Relaxed structures from a DFT study of gaseous YMe; name: methylyttrium

They can include metastable forms and fragments. An ion may have rearranged or come apart. Learned potentials proposed many of the starting structures.

The neutral form of YMe (1 C, 3 H and 1 Y atoms, singlet), relaxed in ωB97X-D3(BJ):
5
pbc="F F F"
Y -0.823 0.537 -1.798
C 0.083 -0.057 0.186
H 0.183 -1.148 0.276
H 1.086 0.377 0.305
H -0.529 0.29 1.031

The cation of YMe (1 C, 3 H and 1 Y atoms, charge +1, doublet), relaxed in ωB97X-D3(BJ):
5
pbc="F F F"
Y -0.778 0.523 -1.763
C 0.077 -0.051 0.178
H 0.203 -1.14 0.246
H 1.064 0.407 0.328
H -0.565 0.262 1.012
